Relaxed structures: Al3Co on amorphous SiO2

The learned potential PET-MAD made the oxide and the electrode by melting and quenching. DFT then relaxed the atoms toward forces of 0.1 eV/Å.

A periodic stack of oxide and electrode (Al60Co20O68Si34), relaxed in r2SCAN:
182
Lattice="10.5 0 0 0 10.5 0 0 0 25.1412" pbc="T T T"
Si 7.386 5.093 0.415
O 9.751 2.801 0.484
Si 4.616 6.151 0.531
O 6.203 9.833 0.582
Si 4.927 0.346 0.839
O 3.764 4.777 0.793
O 8.748 10.018 0.777
O 6.111 5.843 1.006
Si 1.089 7.328 0.953
O 9.964 7.391 1.009
O 1.443 5.752 1.077
O 3.641 9.934 1.214
O 1.707 3.035 1.284
O 4.104 7.337 1.479
Si 2.358 4.517 1.554
O 8.533 5.08 1.568
Si 0.217 2.488 1.733
O 5.038 1.432 2.059
Si 9.172 6.466 2.08
O 1.813 8.233 2.121
Si 3.395 8.627 2.103
Si 9.061 0.168 2.237
O 0.056 0.895 2.151
O 8.128 1.443 2.583
O 7.942 7.273 2.751
O 10.267 3.442 2.958
O 2.502 4.56 3.181
O 10.339 6.253 3.173
O 6.476 3.317 3.359
Si 5.285 2.153 3.503
O 8.744 9.614 3.478
O 4.101 8.966 3.562
Si 7.585 2.199 3.907
Si 8.067 8.223 4.042
O 4.264 6.473 4.096
O 3.903 2.608 4.239
O 6.318 1.263 4.477
Si 2.685 3.659 4.521
Si 4.879 7.936 4.545
Si 10.236 3.459 4.571
O 6.487 8.23 4.639
Si 10.401 6.436 4.765
O 8.838 2.621 4.88
O 1.269 2.942 4.952
O 1.473 6.843 5.114
O 9.183 7.529 5.076
Si 3.044 6.376 5.219
O 10.076 4.921 5.28
O 3.041 4.807 5.66
O 3.861 7.723 5.989
Al 3.672 8.741 7.683
Al 4.364 0.702 7.924
Al 8.361 7.418 8.131
Al 6.307 9.265 8.258
Al 0.296 8.581 8.476
Al 10.287 0.635 8.613
Al 4.519 3.927 8.587
Al 10.369 5.831 8.607
Al 5.949 6.279 8.557
Al 9.546 3.232 8.766
Co 2.054 10.3 8.831
Al 7.438 1.147 8.853
Co 8.557 9.525 9.177
Co 5.293 2.021 9.636
Al 6.915 3.767 9.707
Co 4.741 8.012 9.688
Al 2.945 1.849 9.821
Al 3.493 5.979 9.832
Al 2.416 8.361 10.031
Al 1.367 4.188 10.109
Co 0.658 2.001 10.35
Al 8.295 5.759 10.43
Al 6.947 8.237 10.542
Al 4.612 10.22 10.475
Co 1.111 6.461 10.564
Al 9.665 8.125 10.847
Al 9.128 0.521 11.019
Co 5.926 5.937 11.032
Al 1.319 10.438 11.325
Al 4.678 3.776 11.429
Al 6.795 1.815 11.466
Al 9.432 3.167 11.497
Al 4.478 7.534 11.958
Co 4.512 1.352 12.16
Al 2.184 2.211 12.328
Al 10.186 5.709 12.333
Co 7.648 4.538 12.462
Al 2.451 5.439 12.589
Al 1.379 7.85 12.572
Al 7.559 7.066 12.844
Co 10.417 1.39 12.99
Al 3.414 9.761 13.093
Al 9.56 9.525 13.219
Al 6.334 0.209 13.48
Co 3.571 3.581 13.643
Al 5.35 5.542 13.578
Al 5.862 2.925 13.677
Al 8.403 2.702 13.782
Co 3.295 7.37 14.003
Al 0.885 3.507 14.146
Al 3.88 1.38 14.497
Al 8.914 5.211 14.509
Co 0.691 6.086 14.532
Al 5.4 8.315 14.521
Al 1.357 0.573 14.708
Co 7.587 9.357 14.978
Al 9.12 0.715 15.095
Co 7.167 6.819 15.221
Al 9.357 7.721 15.177
Al 1.428 8.306 15.201
Al 2.922 5.21 15.274
Co 6.908 4.26 15.442
Co 6.927 1.598 15.457
Co 3.289 9.704 15.528
Co 2.362 2.952 15.966
Al 5.395 0.008 16.199
Al 4.878 3.079 16.227
Al 5.407 5.723 16.42
Al 3.663 7.533 16.548
Al 8.481 3.042 16.6
Al 0.53 4.653 16.592
Al 0.413 2.03 16.827
Al 2.967 1.034 17.059
Al 8.306 5.844 17.086
Al 6.305 8.184 17.052
Al 10.251 9.728 17.105
Co 8.515 8.236 17.433
Al 7.668 10.497 17.363
Al 0.214 7.153 17.478
Al 2.14 9.149 17.811
O 8.013 1.029 18.714
O 10.265 1.936 19.597
Si 8.022 8.292 19.636
O 2.602 1.964 19.863
O 7.4 6.776 19.944
Si 8.686 1.618 20.012
O 5.277 2.528 20.125
O 7.904 3.005 20.357
Si 1.087 2.041 20.513
O 2.278 5.702 20.45
O 6.937 9.331 20.542
Si 3.892 2.165 20.873
Si 6.449 3.258 21
O 9.116 8.588 20.962
O 6.154 4.837 21.1
O 0.962 3.484 21.276
O 8.617 0.698 21.358
Si 7.143 6.091 21.362
O 1.068 0.781 21.501
Si 2.217 4.464 21.566
O 3.488 3.479 21.749
Si 2.514 6.768 21.693
O 4.027 7.28 21.655
Si 8.094 9.676 21.668
O 4.157 0.894 21.832
O 8.54 5.497 21.951
O 1.577 8.039 22.002
O 6.482 7.147 22.414
O 6.326 2.637 22.506
O 2.228 5.547 22.798
Si 5.015 7.62 22.885
Si 1.073 0.537 23.081
O 8.779 2.808 23.194
O 4.83 9.207 23.207
Si 4.059 0.137 23.254
O 9.963 7.23 23.273
Si 0.664 8.26 23.331
O 7.764 9.576 23.314
Si 9.265 5.81 23.353
O 0.091 9.786 23.397
O 2.492 10.476 23.576
O 0.744 1.978 23.746
Si 7.292 2.61 23.787
O 10.339 4.659 23.816
Si 10.096 3.073 24.068
O 4.592 6.709 24.16
O 8.065 5.987 24.412
O 4.623 1.004 24.52
O 7.326 1.265 24.617
O 1.542 7.936 24.667
Si 7.541 10.2 24.82
O 6.907 3.713 24.902

A periodic stack of oxide and electrode (Al60Co20O68Si34), relaxed in r2SCAN:
182
Lattice="10.5 0 0 0 10.5 0 0 0 26.9166" pbc="T T T"
O 6.746 7.341 0.003
O 5.269 5.099 0.302
Si 3.309 8.197 0.477
Si 5.035 3.562 0.739
O 9.212 3.633 0.808
O 6.52 2.916 0.875
Si 0.103 4.475 0.957
Si 5.787 6.48 0.967
O 4.482 7.388 1.249
O 1.409 3.57 1.289
O 7.215 9.613 1.274
Si 7.976 2.934 1.603
O 2.744 9.243 1.562
O 8.407 1.411 1.885
O 2.446 1.309 2.02
O 4.059 3.486 2.053
Si 2.537 2.905 2.233
O 10.388 5.524 2.178
O 6.646 6.093 2.296
Si 7.974 10.453 2.412
Si 2.567 10.35 2.697
O 9.286 9.632 2.836
O 7.733 3.731 2.998
Si 7.278 5.199 3.491
O 1.274 9.941 3.559
O 7.02 0.136 3.706
Si 10.189 6.048 3.689
O 2.179 3.246 3.776
O 0.111 7.591 3.785
O 3.783 10.44 3.775
Si 10.412 9.169 3.881
O 8.617 5.892 4.106
O 4.767 7.341 4.355
O 6.074 5 4.585
O 0.727 5.276 4.671
O 0.034 1.6 4.988
Si 1.986 4.322 4.958
Si 4.812 5.864 5.075
O 3.402 5.104 5.157
Si 6.765 0.067 5.294
Si 3.892 0.164 5.374
O 9.966 9.568 5.404
O 5.365 0.835 5.639
O 6.52 8.99 5.703
Si 5.131 8.156 5.753
Si 9.673 0.558 5.948
O 2.623 0.998 5.927
O 8.068 0.725 6.054
Si 1.255 1.837 6.088
O 3.932 9.19 6.095
O 1.615 3.397 6.256
O 5.177 6.647 6.543
O 0.224 1.065 7.225
Al 5.253 6.187 8.555
Al 9.736 7.29 8.651
Al 7.911 5.318 8.774
Al 7.281 2.921 8.974
Al 2.481 7.124 8.977
Al 0.273 1.03 9.208
Al 4.482 2.908 9.229
Al 2.165 4.61 9.364
Al 4.948 8.54 9.523
Al 8.805 9.682 9.481
Al 6.408 0.384 9.552
Al 3.703 0.413 9.728
Al 0.792 9.038 9.947
Al 7.379 7.559 10.045
Co 8.47 1.384 10.326
Co 2.205 2.418 10.268
Al 10.275 3.031 10.602
Co 2.909 8.672 10.748
Al 9.749 5.693 10.782
Al 6.07 5.249 10.965
Co 8.06 3.942 11.24
Al 3.743 6.52 11.304
Co 9.469 8.055 11.348
Al 6.204 2.358 11.362
Al 1.937 0.441 11.479
Al 3.694 3.879 11.562
Co 1.295 4.656 11.612
Al 1.246 7.137 11.683
Co 5.789 7.573 11.781
Al 9.674 10.419 11.858
Al 4.62 9.655 12.024
Co 4.099 1.518 12.137
Al 7.353 9.326 12.306
Al 8.083 6.62 12.6
Co 1.043 9.246 12.702
Al 8.453 2.038 12.765
Al 9.878 4.173 13.04
Al 2.029 2.699 13.166
Co 4.659 5.406 13.193
Al 6.967 4.378 13.297
Al 2.304 5.526 13.543
Co 3.662 7.934 13.452
Co 10.459 6.412 13.555
Al 5.84 0.66 13.805
Al 4.759 3.142 13.814
Al 9.456 8.6 13.848
Al 2.88 0.016 13.858
Al 5.964 7.083 14.063
Co 8.206 0.258 14.242
Al 0.203 0.458 14.289
Al 1.66 8.034 14.579
Co 9.641 2.524 14.924
Co 8.114 6.836 15.15
Al 7.206 2.405 15.319
Al 0.885 4.09 15.264
Co 3.259 4.091 15.334
Al 7.254 8.969 15.349
Co 1.885 1.752 15.413
Co 6.062 4.712 15.414
Al 8.682 4.652 15.41
Al 3.849 6.387 15.436
Al 4.388 8.999 15.683
Al 4.178 1.718 15.953
Al 10.419 6.834 16.062
Co 6.098 0.326 16.251
Al 2.184 10.274 16.581
Al 8.434 0.374 16.732
Al 6.232 6.635 16.789
Co 2.061 7.959 16.834
Al 0.164 1.513 16.987
Al 2.066 5.629 17.311
Al 2.331 3.046 17.426
Al 4.61 4.457 17.439
Al 10.041 3.992 17.609
Al 7.335 4.151 17.646
Al 0.056 9.214 17.641
Al 8.441 7.663 17.722
Al 5.996 1.992 17.855
Al 6.099 9.142 17.923
Al 4.011 7.496 18.093
O 8.91 6.686 19.127
Si 0.373 9.072 20.057
O 0.691 2.252 20.409
O 10.421 4.892 20.416
Si 9.753 6.407 20.451
O 0.466 7.497 20.613
O 1.595 10.145 20.576
O 9.572 9.585 20.961
Si 10.483 3.491 21.219
Si 1.374 1.061 21.327
O 8.989 3 21.54
O 8.744 6.414 21.742
O 2.658 1.849 21.983
O 6.437 2.712 22.105
O 3.517 7.12 22.328
O 6.34 7.469 22.36
Si 9.54 10.267 22.413
O 8.165 0.616 22.49
Si 7.96 2.195 22.468
O 0.325 0.755 22.553
O 0.846 3.666 22.601
O 3.314 4.482 22.659
Si 7.582 6.515 22.837
Si 2.364 3.174 22.905
Si 4.905 7.596 23.097
O 6.861 5.124 23.194
Si 3.31 5.902 23.443
Si 6.502 3.606 23.497
O 9.581 9.249 23.64
O 4.788 9.086 23.676
O 7.881 2.842 23.992
O 4.673 6.407 24.245
O 8.227 7.089 24.215
O 2.66 2.733 24.442
O 5.231 3.368 24.43
O 2.094 5.893 24.507
Si 9.304 8.158 24.77
O 4.426 0.827 24.865
Si 4.113 2.382 25.057
Si 4.823 9.799 25.115
O 0.206 7.502 25.171
Si 1.244 6.446 25.771
O 6.299 9.713 25.753
O 8.724 8.846 26.123
O 3.809 9.047 26.121
O 0.424 5.254 26.502
O 4.136 2.721 26.625
Si 7.245 8.876 26.75
O 2.179 7.158 26.893

A periodic stack of oxide and electrode (Al60Co20O68Si34), relaxed in r2SCAN:
182
Lattice="10.5 0 0 0 10.5 0 0 0 27.7156" pbc="T T T"
O 4.718 2.052 0.045
Si 9.027 8.02 0.838
O 7.628 8.835 0.764
Si 6.156 9.429 0.99
O 2.672 0.787 1.067
Si 5.311 1.884 1.538
O 10.006 9.113 1.472
O 6.074 0.458 1.612
O 9.286 6.662 1.711
O 5.545 8.331 1.982
O 5.964 3.316 2.063
O 0.461 0.813 2.19
O 3.687 4.93 2.349
O 1.447 6.506 2.255
Si 2.028 1.165 2.539
O 4.037 2.163 2.621
Si 9.988 10.162 2.679
Si 10.418 6.133 2.767
Si 4.593 3.715 2.932
O 10.354 4.529 2.988
Si 2.806 6.121 3.073
O 8.531 0.259 3.161
O 1.628 2.612 3.234
O 3.788 7.346 3.445
Si 5.301 7.917 3.499
O 2.615 0.09 3.63
Si 0.3 3.276 3.927
O 0.1 9.449 3.99
O 9.423 2.454 4.197
O 6.316 6.833 4.207
O 10.086 6.804 4.195
O 5.535 9.26 4.386
Si 8.45 1.191 4.517
O 4.806 3.995 4.485
O 2.262 5.623 4.484
O 6.903 1.61 4.902
Si 2.892 0.084 5.235
O 4.018 1.287 5.377
O 0.865 3.664 5.413
Si 10.489 9.85 5.551
O 9.192 0.339 5.713
Si 1.745 4.954 5.84
Si 6.695 6.671 5.808
Si 9.918 6.914 5.794
O 1.398 0.108 5.936
Si 5.571 1.498 5.901
O 8.311 6.559 6.05
O 3.626 9.316 5.996
Si 5.264 9.26 6.004
Si 4.752 4.255 6.089
O 10.219 8.435 6.31
O 5.845 5.415 6.395
O 0.61 5.98 6.474
O 3.202 4.579 6.56
O 6.038 7.964 6.585
O 5.855 0.105 6.701
O 5.412 2.895 6.734
Al 9.614 3.219 9.148
Al 1.712 2.802 9.208
Al 8.51 5.565 9.241
Al 0 0.497 9.504
Al 0.998 5.3 9.631
Al 2.333 7.737 9.619
Al 7.344 7.856 9.693
Al 6.264 3.351 9.807
Al 10.045 7.856 9.906
Co 8.708 9.729 10.289
Al 6.26 10.186 10.324
Al 4.186 2.02 10.414
Al 3.611 9.867 10.614
Al 8.219 1.48 10.731
Co 8.122 3.825 10.981
Co 1.138 9.349 10.958
Al 3.968 6.182 11.09
Al 1.786 1.279 11.323
Al 6.674 5.77 11.398
Co 4.938 4.123 11.524
Al 10.372 3.258 11.711
Al 9.361 5.793 11.731
Al 2.519 3.932 11.788
Al 1.224 6.846 11.843
Co 3.127 8.122 12.205
Al 8.349 8.319 12.207
Al 9.931 0.085 12.289
Co 7.355 10.445 12.416
Al 5.581 8.082 12.487
Al 6.455 2.417 12.595
Co 2.69 10.393 12.846
Co 3.912 2.236 12.916
Al 5.081 0.185 13.054
Co 8.866 2.097 13.111
Co 0.745 4.978 13.307
Co 1.187 2.275 13.376
Al 8.068 4.375 13.391
Al 5.338 4.964 13.746
Co 7.452 6.714 13.74
Al 1.115 8.907 13.681
Al 2.786 6.386 13.802
Al 9.874 6.783 14.202
Co 9.263 9.181 14.217
Al 2.77 3.726 14.431
Al 3.768 8.922 14.521
Co 6.373 9.147 14.459
Al 7.756 0.658 14.598
Al 2.808 1.118 14.735
Al 0.091 0.676 14.854
Al 9.986 3.242 14.89
Al 5.176 2.4 14.972
Co 7.455 3.054 15.293
Al 5.604 7.121 15.435
Co 3.735 5.579 15.722
Al 8.232 5.342 15.781
Al 1.143 5.103 15.881
Al 7.99 8.088 15.871
Co 1.376 2.419 16.183
Co 2.182 9.841 16.2
Al 5.642 10.488 16.158
Al 5.764 4.495 16.383
Al 0.012 8.802 16.359
Al 2.339 7.417 16.562
Al 8.11 1.457 17.168
Al 3.362 3.71 17.168
Al 3.382 1.131 17.287
Co 5.733 2.253 17.303
Co 6.309 8.563 17.534
Al 0.374 0.645 17.617
Al 10.294 3.521 17.707
Al 10.008 6.385 17.688
Al 3.933 9.072 17.727
Al 4.597 6.572 17.863
Al 7.719 3.806 18.02
Al 7.319 6.512 18.17
Al 8.516 9.313 18.229
Al 6.01 0.212 18.676
Al 1.782 2.463 18.994
Al 5.418 4.404 19.075
Al 4.37 2.126 19.525
O 8.963 9.22 20.152
O 1.402 8.527 20.776
O 6.949 7.653 21.102
Si 10.449 9.169 21.058
O 0.175 0.239 21.307
O 4.184 8.251 21.31
O 2.566 6.269 21.489
Si 8.088 8.714 21.546
Si 2.611 7.876 21.664
O 5.133 5.81 21.799
Si 5.501 7.402 21.838
O 0.826 2.604 22.221
O 9.573 8.352 22.201
O 3.122 3.943 22.438
Si 3.654 5.457 22.396
Si 0.337 1.125 22.629
O 7.371 9.685 22.647
Si 1.688 3.63 23.132
O 2.343 8.204 23.242
O 5.762 7.826 23.384
O 0.843 4.985 23.473
O 9.521 1.059 23.634
O 1.278 0.371 23.762
O 3.682 6.081 23.907
Si 6.645 9.043 23.988
O 1.997 2.92 24.542
Si 2.883 7.354 24.538
Si 0.001 0.413 24.818
O 9.739 6.668 24.758
O 5.633 10.01 24.806
Si 0.505 5.659 24.928
O 7.773 8.436 24.976
O 10.137 9.434 25.334
O 1.694 6.667 25.401
Si 9.263 8.055 25.483
O 3.719 8.324 25.517
Si 1.144 2.913 25.915
O 0.194 1.568 25.954
O 0.375 4.368 25.961
Si 4.514 9.666 25.958
O 3.447 0.369 26.235
O 9.347 7.646 27.032
O 2.245 2.694 27.071
O 5.323 9.404 27.33
Si 3.234 1.461 27.429
